Relaxed surfaces of TiZrSi3TeIn2 (Cmcm)

Miller indices refer to the conventional cell with roughly a = 3.6 Å, b = 48.2 Å, c = 3.6 Å. A slab's termination, or an adsorbate's site, needn't be the most stable one. Unless it was free, the lattice is the bulk crystal's, which may come from another functional.

A (131) slab (28 In, 42 Si, 14 Te, 14 Ti and 14 Zr atoms), relaxed in r2SCAN+rVV10:
112
Lattice="5.1059 0 0 1.2893 24.6466 0 0 0 32.4347" pbc="T T F"
In 1.089 12.42 7.458
Si 3.138 20.565 7.795
Si 5.724 20.562 7.793
Te 4.447 16.967 7.889
In 3.611 10.951 7.955
Te 4.4 5.234 8.192
Si 3.152 24.438 8.213
Ti 4.418 0.149 8.457
Zr 1.889 18.268 8.461
Zr 1.857 4.096 8.803
Si 1.859 22.535 8.988
Ti 4.417 22.193 9.286
In 3.523 8 9.425
In 1.023 9.721 9.38
In 4.752 14.277 9.479
Si 0.606 1.943 9.736
Si 3.122 1.944 9.741
Si 3.16 19.993 10.163
Si 5.749 19.987 10.161
In 2.337 12.496 10.358
Te 1.905 16.318 10.661
Si 5.757 23.941 10.773
Zr 4.46 17.689 10.931
Ti 3.17 24.52 10.89
Zr 4.405 3.985 11.162
Te 1.85 5.469 11.253
Ti 1.899 21.722 11.708
Si 4.443 22.268 11.82
In 5.007 8.077 12.018
In 4.846 11.732 12.058
In 2.416 9.775 12.23
Si 0.589 1.756 12.252
Si 3.152 1.759 12.264
Si 3.178 19.539 12.63
Si 5.726 19.544 12.628
In 1.901 13.758 13.04
Te 4.456 15.889 13.276
Si 3.172 23.694 13.268
Ti 5.714 24.264 13.327
Zr 1.896 17.253 13.517
Zr 1.856 3.722 13.746
Te 4.407 5.129 13.894
Ti 4.446 21.334 14.184
Si 1.893 21.932 14.26
In 1.606 7.505 14.621
Si 0.592 1.471 14.789
Si 3.146 1.473 14.785
In 4.106 9.319 14.864
In 1.497 11.182 14.896
Si 5.717 19.148 15.126
Si 3.166 19.153 15.124
In 4.13 12.986 15.174
Si 5.711 23.338 15.707
Ti 3.154 23.949 15.804
Te 1.876 15.505 15.913
Zr 4.433 16.881 16.092
Zr 4.422 3.403 16.342
Te 1.872 4.778 16.521
Ti 1.884 20.981 16.63
Si 4.432 21.592 16.728
Si 0.582 1.13 17.311
Si 3.137 1.135 17.309
In 4.724 7.297 17.261
In 2.251 9.102 17.538
In 4.749 10.965 17.571
Si 3.156 18.813 17.646
Si 5.708 18.81 17.649
In 2.142 12.778 17.813
Si 3.144 22.998 18.174
Ti 5.697 23.596 18.25
Te 4.447 15.154 18.541
Zr 1.892 16.561 18.689
Zr 1.853 3.03 18.918
Ti 4.429 20.666 19.108
Te 4.398 4.395 19.159
Si 1.866 21.236 19.166
In 1.847 6.525 19.395
Si 0.57 0.744 19.805
Si 3.128 0.74 19.807
In 1.332 10.508 20.205
Si 3.16 18.528 20.183
Si 5.702 18.524 20.17
In 4.008 8.552 20.377
In 3.847 12.207 20.417
Si 5.701 22.663 20.615
Ti 3.138 23.208 20.727
Te 1.898 14.814 21.181
Zr 4.449 16.299 21.273
Zr 4.394 2.594 21.503
Ti 1.868 20.41 21.544
Si 4.386 20.989 21.662
Te 1.843 3.966 21.774
In 1.411 7.787 22.076
Si 0.589 0.29 22.272
Si 3.105 0.297 22.274
Si 3.143 18.34 22.698
Si 5.732 18.339 22.694
In 4.102 6.006 22.955
In 5.331 12.284 23.009
In 2.725 10.562 23.054
Ti 5.727 22.737 23.149
Si 3.179 22.395 23.447
Zr 1.891 16.188 23.632
Zr 1.859 2.016 23.973
Ti 4.436 20.134 23.978
Te 4.454 15.049 24.243
Si 1.885 20.492 24.222
Te 4.407 3.317 24.546
In 5.243 9.332 24.48
Si 1.899 24.365 24.64
Si 4.419 24.368 24.641
In 2.659 7.864 24.977

A (111) slab (20 In, 30 Si, 10 Te, 10 Ti and 10 Zr atoms), relaxed in r2SCAN+rVV10:
80
Lattice="5.1059 0 0 -1.2722 24.3807 0 0 0 27.6433" pbc="T T F"
Te -0.643 17.921 7.178
In 2.564 15.264 7.758
Zr 1.905 18.847 7.966
Si 1.881 23.175 8.114
Ti -0.664 22.754 8.292
Si 0.61 2.706 8.376
Si 3.139 2.709 8.379
In -0.529 11.875 8.387
Te 4.444 6.124 8.96
Si 1.854 0.536 9.189
Si 0.628 20.777 9.287
Si 3.156 20.78 9.294
Zr 1.885 4.837 9.44
Ti 4.41 0.834 9.544
In 2.131 10.133 9.615
In -0.396 8.843 9.879
In -0.451 14.76 10.002
In 1.984 13.026 10.091
Te 1.867 17.149 10.218
Zr -0.675 18.52 10.357
Ti 1.895 22.627 10.738
Si -0.623 23.234 10.706
Si 0.625 2.868 10.807
Si 3.159 2.858 10.808
Si 0.611 20.54 11.791
Si 3.163 20.529 11.802
Te 1.887 6.421 11.941
Si 4.434 0.319 12.015
Ti 1.891 0.887 11.993
Zr 4.442 4.999 11.982
In 4.153 12.65 12.313
In 1.451 10.872 12.571
In 4.007 9.125 12.681
In 1.812 14.729 12.758
Te -0.682 17 12.942
Zr 1.877 18.355 13.024
Ti -0.672 22.481 13.157
Si 1.889 23.055 13.201
Si 0.608 2.875 13.315
Si 3.165 2.877 13.317
Si 0.6 20.435 14.327
Si 3.157 20.437 14.328
Si 1.876 0.257 14.443
Ti 4.438 0.831 14.486
Zr 1.889 4.956 14.62
Te 4.448 6.311 14.702
In 1.954 8.583 14.886
In -0.242 14.186 14.962
In 2.315 12.439 15.073
In -0.388 10.661 15.33
Si -0.669 22.992 15.629
Te 1.878 16.891 15.703
Zr -0.676 18.313 15.661
Ti 1.874 22.425 15.65
Si 0.602 2.783 15.841
Si 3.154 2.772 15.853
Si 3.14 20.444 16.837
Si 0.606 20.453 16.835
Si 4.388 0.078 16.938
Ti 1.87 0.684 16.905
Zr 4.44 4.792 17.286
Te 1.898 6.163 17.425
In 4.216 8.552 17.641
In 1.781 10.286 17.552
In 4.161 14.468 17.764
In 1.634 13.179 18.028
Ti -0.645 22.477 18.099
Zr 1.88 18.474 18.203
Si 0.609 2.532 18.349
Si 3.137 2.534 18.357
Si 1.911 22.776 18.455
Te -0.678 17.187 18.683
In 4.295 11.436 19.257
Si 0.626 20.603 19.264
Si 3.155 20.605 19.268
Ti 4.429 0.558 19.351
Si 1.884 0.137 19.529
Zr 1.861 4.464 19.678
In 1.201 8.048 19.886
Te 4.409 5.39 20.466

A (111) slab (28 In, 42 Si, 14 Te, 14 Ti and 14 Zr atoms), relaxed in r2SCAN+rVV10:
112
Lattice="5.1059 0 0 -1.2722 24.3807 0 0 0 32.7421" pbc="T T F"
Te -0.64 17.995 7.103
In 2.687 15.298 7.718
Zr 1.91 18.922 7.909
Si 1.882 23.156 8.142
Ti -0.666 22.776 8.316
Si 3.137 2.644 8.404
Si 0.617 2.651 8.409
In -0.376 11.706 8.418
Te 4.455 6.056 8.955
Si 1.862 0.508 9.248
Si 0.636 20.813 9.284
Si 3.152 20.814 9.294
Zr 1.897 4.776 9.454
In 2.209 10.042 9.484
Ti 4.42 0.797 9.594
In -0.301 14.609 9.837
In -0.306 8.754 9.921
In 2.154 12.942 10.08
Te 1.87 17.15 10.113
Zr -0.673 18.549 10.279
Si 0.634 2.815 10.839
Si 3.161 2.802 10.837
Ti 1.898 22.631 10.775
Si -0.621 23.207 10.755
Si 0.61 20.539 11.782
Si 3.174 20.529 11.795
Te 1.886 6.368 11.923
Zr 4.443 4.944 11.983
Si 4.442 0.295 12.078
Ti 1.895 0.844 12.066
In 1.235 10.804 12.383
In 4.132 12.839 12.446
In 3.656 9.014 12.591
In 1.639 14.682 12.733
Te -0.693 16.978 12.781
Zr 1.871 18.34 12.914
Ti -0.666 22.448 13.214
Si 0.612 2.833 13.342
Si 3.171 2.836 13.345
Si 1.897 23.024 13.258
Si 0.606 20.369 14.332
Si 3.158 20.367 14.328
Si 1.886 0.201 14.539
Ti 4.439 0.802 14.568
Zr 1.888 4.928 14.604
Te 4.445 6.329 14.617
In 2.119 12.458 15.018
In 1.931 8.725 15.121
In -0.477 10.635 15.061
In -0.48 14.423 15.218
Te 1.888 16.825 15.46
Zr -0.672 18.196 15.518
Ti 1.875 22.324 15.706
Si -0.673 22.944 15.717
Si 0.603 2.789 15.871
Si 3.155 2.784 15.87
Si 0.594 20.26 16.873
Si 3.145 20.256 16.872
Si 4.421 0.1 17.025
Ti 1.873 0.72 17.036
Zr 4.42 4.848 17.224
Te 1.86 6.219 17.282
In 4.228 8.621 17.524
In 1.818 14.32 17.621
In 1.629 10.586 17.725
In 4.225 12.41 17.681
Te -0.697 16.715 18.125
Zr 1.861 18.116 18.138
Ti -0.691 22.242 18.174
Si 1.862 22.843 18.203
Si 0.59 2.677 18.414
Si 3.142 2.675 18.41
Si 0.577 20.208 19.397
Si 3.136 20.211 19.4
Si 1.851 0.02 19.484
Ti 4.415 0.596 19.528
Zr 1.877 4.704 19.828
Te 4.441 6.066 19.961
In 2.109 8.362 20.009
In 0.092 14.031 20.151
In -0.384 10.205 20.296
In 2.514 12.24 20.359
Ti 1.853 22.2 20.677
Si -0.694 22.749 20.664
Te 1.863 16.676 20.819
Zr -0.695 18.101 20.759
Si 0.575 2.516 20.947
Si 3.138 2.505 20.96
Si 0.588 20.243 21.905
Si 3.114 20.229 21.903
Ti 1.85 0.414 21.967
Si 3.097 24.218 21.987
Zr 4.421 4.495 22.463
Te 1.878 5.894 22.629
In 1.594 10.102 22.663
In 4.054 14.29 22.821
In 4.049 8.435 22.905
Ti -0.672 22.247 23.148
In 1.539 13.002 23.258
Zr 1.852 18.269 23.288
Si 0.596 2.23 23.448
Si 3.112 2.231 23.458
Si 1.887 22.536 23.494
Te -0.707 16.988 23.787
In 4.124 11.338 24.324
Si 0.611 20.4 24.338
Si 3.131 20.393 24.333
Ti 4.414 0.268 24.426
Si 0.594 24.269 24.6
Zr 1.838 4.122 24.833
In 1.061 7.747 25.024
Te 4.388 5.05 25.639

A (130) slab (12 In, 18 Si, 6 Te, 6 Ti and 6 Zr atoms), relaxed in r2SCAN+rVV10:
48
Lattice="3.6164 0 0 0 24.9403 0 0 0 25.0686" pbc="T T F"
Ti 0.904 0.434 7.851
Zr 0.904 7.139 8
Te 0.904 20.535 7.954
Si 2.712 23.565 8.046
Si 2.712 5.193 8.423
In 2.712 13.334 8.579
In 2.712 18.259 8.627
Si 0.904 2.915 8.795
Te 2.712 9.083 9.103
In 0.904 15.803 9.103
Si 2.712 1.41 9.272
Si 0.904 23.7 9.719
Zr 2.712 21.608 10.006
Si 0.904 5.637 10.11
Ti 2.712 3.725 10.6
In 0.904 11.703 10.608
Ti 0.904 1.033 11.114
Zr 0.904 8.169 11.357
In 2.712 14.355 11.546
In 2.712 17.592 11.499
Si 2.712 23.997 11.515
Si 2.712 6.097 11.855
Te 0.904 20.553 12.092
Si 0.904 3.502 12.383
Si 2.712 1.967 12.685
Te 2.712 9.856 12.977
Si 0.904 24.313 13.213
In 0.904 16.055 13.522
Si 0.904 6.412 13.554
In 0.904 12.818 13.57
Zr 2.712 22.241 13.711
Ti 2.712 4.436 13.955
Ti 0.904 1.745 14.469
In 2.712 18.706 14.461
Si 2.712 24.773 14.959
Zr 0.904 8.801 15.063
Si 2.712 6.71 15.35
Si 0.904 4.059 15.797
In 2.712 14.607 15.965
Te 0.904 21.327 15.965
Si 2.712 2.554 16.274
In 0.904 12.151 16.442
In 0.904 17.076 16.489
Si 0.904 0.276 16.646
Si 0.904 6.845 17.022
Te 2.712 9.875 17.115
Zr 2.712 23.271 17.069
Ti 2.712 5.035 17.218

A (130) slab (20 In, 30 Si, 10 Te, 10 Ti and 10 Zr atoms), relaxed in r2SCAN+rVV10:
80
Lattice="3.6164 0 0 0 24.9403 0 0 0 32.1059" pbc="T T F"
Ti 0.904 0.453 7.916
Zr 0.904 6.902 7.938
Te 0.904 20.577 7.968
In 2.712 18.097 8.113
Si 2.712 23.602 8.106
Si 2.712 4.986 8.455
In 2.712 13.442 8.553
Si 0.904 2.9 8.879
Te 2.712 8.93 8.913
Si 2.712 1.372 9.379
In 0.904 15.802 9.566
Si 0.904 23.714 9.787
Zr 2.712 21.608 10.006
Si 0.904 5.518 10.135
In 0.904 11.58 10.364
Ti 2.712 3.657 10.722
Ti 0.904 1.031 11.227
Zr 0.904 8.096 11.196
In 2.712 17.857 11.263
Si 2.712 24.017 11.576
Si 2.712 6.06 11.835
In 2.712 13.994 11.782
Te 0.904 20.558 12.078
Si 0.904 3.479 12.519
Te 2.712 9.89 12.652
Si 2.712 1.941 12.842
In 0.904 16.232 13.217
Si 0.904 24.313 13.321
Si 0.904 6.487 13.533
Zr 2.712 22.239 13.714
Ti 2.712 4.515 14.043
In 0.904 12.552 13.962
In 2.712 18.623 14.482
Ti 0.904 1.724 14.673
Zr 0.904 8.955 14.786
Si 2.712 24.683 15.087
Si 2.712 6.898 15.283
In 2.712 14.771 15.427
Te 0.904 21.269 15.808
Si 0.904 4.289 15.878
Si 2.712 2.743 16.228
Te 2.712 10.704 16.298
In 0.904 17.202 16.679
Si 0.904 0.134 16.823
Si 0.904 7.289 17.019
Zr 2.712 23.017 17.32
Ti 2.712 5.308 17.433
In 0.904 13.349 17.624
Ti 0.904 2.517 18.063
In 2.712 19.421 18.144
Zr 0.904 9.733 18.392
Si 2.712 0.545 18.573
Si 2.712 7.659 18.785
In 2.712 15.741 18.888
Si 0.904 5.091 19.264
Te 0.904 22.082 19.454
Si 2.712 3.553 19.587
Te 2.712 11.415 20.028
Si 0.904 0.972 20.271
In 0.904 17.978 20.324
Si 0.904 7.955 20.53
In 0.904 14.115 20.843
Ti 2.712 6.001 20.879
Zr 2.712 23.876 20.91
Ti 0.904 3.375 21.384
In 2.712 20.392 21.742
Si 2.712 1.514 21.97
Zr 0.904 10.364 22.1
Si 2.712 8.258 22.319
In 2.712 16.17 22.54
Si 0.904 5.66 22.727
Si 2.712 4.132 23.227
Te 0.904 23.042 23.193
In 0.904 18.531 23.552
Si 0.904 2.046 23.651
Si 0.904 8.37 23.999
In 0.904 13.875 23.993
Te 2.712 11.396 24.138
Zr 2.712 0.13 24.167
Ti 2.712 6.579 24.19

A (172) slab (28 In, 42 Si, 14 Te, 14 Ti and 14 Zr atoms), relaxed in r2SCAN+rVV10 with the first 42 atoms held:
112
Lattice="8.0649 0 0 -3.2108 24.9958 0 0 0 25.9617" pbc="T T F"
Zr 2.06 8.977 10.958
Ti -0.362 4.794 11.1
In 1.26 18.922 11.136
Si 5.281 0.025 11.379
Si 6.092 6.925 11.435
Te 4.481 10.552 11.421
Te 3.681 21.393 11.392
Ti 3.67 2.156 11.713
In -1.162 13.023 11.677
Zr -1.962 22.969 11.855
Si 2.06 4.429 12.015
In 1.26 15.099 12.024
Si 7.703 0.212 12.165
Si 0.449 7.103 12.223
Si 6.092 2.887 12.373
In 3.681 17.212 12.363
Zr -1.162 9.343 12.532
Ti 4.481 5.16 12.674
In -1.962 19.288 12.71
Si 2.06 0.39 12.953
Si 2.87 7.291 13.009
Te 1.26 10.918 12.996
Te 0.46 21.759 12.966
Ti 0.449 2.521 13.287
In 3.681 13.389 13.251
Zr 2.881 23.334 13.43
Si 6.903 4.794 13.589
In -1.962 15.465 13.599
Si 4.481 0.578 13.739
Si 5.292 7.469 13.797
Si 2.87 3.252 13.947
In 0.46 17.578 13.937
Zr 3.681 9.708 14.106
Ti 1.26 5.526 14.249
In 2.881 19.654 14.285
Si 6.903 0.756 14.527
Te -2.762 22.125 14.54
Si -0.351 7.656 14.583
Te 6.103 11.284 14.57
In 0.46 13.755 14.826
Ti 5.292 2.887 14.862
Zr -0.34 23.7 15.004
Si 7.729 2.021 7.597
Te 2.146 21.263 7.568
Si 2.045 5.893 7.711
Zr 0.564 8.059 7.922
Te 2.987 9.646 7.991
In 5.298 16.581 8.106
Ti 6.149 3.973 8.191
Si 4.492 6.09 8.335
In 5.558 13.536 8.342
Si 0.579 24.753 8.348
In -0.278 18.396 8.386
Ti 1.987 1.495 8.721
Si 0.614 3.812 8.702
Zr 4.394 22.372 8.814
In 3.951 19.202 8.865
In 2.255 16.671 9.013
Si 4.479 2.208 9.062
Si 6.941 6.31 9.058
Si 2.888 24.637 9.115
In 0.272 14.437 9.171
Te -1.126 21.334 9.346
Zr 5.271 8.537 9.389
In 2.585 12.35 9.395
Ti 2.936 4.38 9.629
Te -0.384 10.158 9.664
Si -2.762 24.745 9.811
Si 1.272 6.533 9.915
Ti 6.92 1.869 10.204
Zr 1.31 22.658 10.191
Si 5.287 4.026 10.497
Si -0.351 24.849 10.616
Si 3.698 6.718 10.663
In 4.195 14.796 10.676
Si 1.234 2.602 10.807
In -1.336 16.836 10.924
In 3.055 15.841 15.038
Si 3.696 5.079 15.154
Si 1.232 0.963 15.298
Si 2.07 7.828 15.345
In 5.589 17.881 15.285
Si -0.357 3.655 15.464
Ti 6.075 5.812 15.757
Zr 0.41 10.019 15.771
Si 3.658 1.148 16.047
Si 4.481 7.932 16.15
Ti 1.994 3.302 16.332
Te 2.103 22.519 16.297
Te 2.845 11.343 16.616
In -0.866 20.326 16.566
Zr 4.513 24.14 16.573
Si 6.896 8.04 16.847
In 1.447 18.24 16.791
Si 6.054 1.371 16.904
Si 0.451 5.473 16.9
In -0.536 16.006 16.948
Zr 5.39 10.305 17.147
In 5.833 13.475 17.097
Ti 2.943 6.186 17.241
Si 4.316 3.869 17.26
Si 0.438 1.592 17.627
Si 1.14 7.924 17.613
In 1.997 14.281 17.575
In 4.226 19.141 17.62
Ti 6.846 3.708 17.771
In 4.486 16.096 17.855
Te -1.268 23.031 17.971
Zr 1.155 24.618 18.039
Si 2.885 1.788 18.251
Si 5.266 5.66 18.365
Te -0.427 11.413 18.393
